Relaxed structures: Pa-3 CoS2(100) on Fm-3m Cu(100)

1 cell of CoS2(100) on 5 of Cu(100), with [001] along [01-3]; the film is strained by +2.5% and +2.5% in the plane and −2.8% along its normal. The learned potential PET-MAD placed the film on the substrate, for up to three pairs of terminations. DFT then relaxed up to 6 Å on each side of the interface, with the rest of the substrate held and the rest of the film rigid, and the same atoms of each slab alone.

The interface (10 Co, 35 Cu and 20 S atoms), relaxed in r2SCAN+rVV10:
65
Lattice="2.5239 5.0479 0 -5.0479 2.5239 0 0 0 38.4" pbc="T T F"
Cu -2.524 2.523 7.091
Cu 0 2.523 7.091
Cu -2.524 5.047 7.091
Cu 0 5.047 7.091
Cu -2.524 7.57 7.091
Cu -1.263 1.261 8.809
Cu -3.787 3.784 8.809
Cu -1.263 3.784 8.809
Cu 1.261 3.784 8.809
Cu -1.263 6.308 8.809
Cu 0.001 0.001 10.586
Cu -2.523 2.525 10.586
Cu 0.001 2.525 10.586
Cu -2.523 5.049 10.586
Cu 0.001 5.049 10.586
Cu -1.262 1.262 12.34
Cu -3.786 3.786 12.34
Cu -1.262 3.786 12.34
Cu 1.262 3.786 12.34
Cu -1.262 6.31 12.34
Cu -2.521 2.524 14.1
Cu -0.003 2.527 14.111
Cu -2.526 5.045 14.11
Cu 0.001 5.041 14.114
Cu 2.516 5.049 14.114
Cu -1.266 1.268 15.891
Cu -3.786 3.791 15.857
Cu -1.254 3.776 15.899
Cu 1.242 3.781 15.913
Cu -1.264 6.305 15.851
Cu -2.506 2.506 17.614
Cu 2.478 5.032 17.615
Cu -2.545 5.06 17.618
Cu -0.008 2.518 17.735
Cu 0.032 5.045 17.681
S -3.924 3.406 19.347
S -1.296 5.29 19.504
Co 1.459 3.123 20.011
Co -2.293 1.825 20.085
S -0.773 3.488 20.576
S 1.871 5.337 20.635
S -3.31 4.766 22.14
S -0.635 6.602 22.17
Co 0.186 0.542 22.734
Co -1.068 4.325 22.735
S -1.509 2.078 23.349
S 1.175 3.882 23.326
S -4.032 3.338 24.859
S -1.353 5.153 24.859
Co -2.339 1.799 25.446
Co 1.447 3.061 25.446
S -0.8 3.493 26.033
S 1.879 5.308 26.033
S -3.324 4.755 27.535
S -0.645 6.57 27.535
Co 0.185 0.537 28.122
Co -1.077 4.323 28.122
S -1.508 2.076 28.708
S 1.171 3.891 28.708
S -4.032 3.338 30.21
S -1.353 5.153 30.21
Co -2.339 1.799 30.797
Co 1.447 3.061 30.797
S -0.8 3.493 31.384
S 1.879 5.308 31.384

The strained slab of Pa-3 CoS2(100) alone (10 Co and 20 S atoms), relaxed in r2SCAN+rVV10:
30
Lattice="2.5239 5.0479 0 -5.0479 2.5239 0 0 0 25.6" pbc="T T F"
S -3.947 3.422 6.745
S -1.332 5.27 6.748
Co -2.387 1.848 7.443
Co 1.519 3.049 7.443
S -0.784 3.538 7.846
S 1.91 5.346 7.846
S -3.303 4.771 9.53
S -0.637 6.592 9.53
Co 0.192 0.55 10.093
Co -1.063 4.332 10.095
S -1.5 2.084 10.685
S 1.18 3.9 10.685
S -4.017 3.36 12.213
S -1.338 5.176 12.213
Co -2.323 1.822 12.8
Co 1.463 3.084 12.8
S -0.784 3.515 13.387
S 1.894 5.331 13.387
S -3.308 4.777 14.889
S -0.63 6.593 14.889
Co 0.201 0.56 15.476
Co -1.061 4.346 15.476
S -1.493 2.098 16.062
S 1.186 3.914 16.062
S -4.017 3.36 17.564
S -1.338 5.176 17.564
Co -2.323 1.822 18.151
Co 1.463 3.084 18.151
S -0.784 3.515 18.738
S 1.894 5.331 18.738
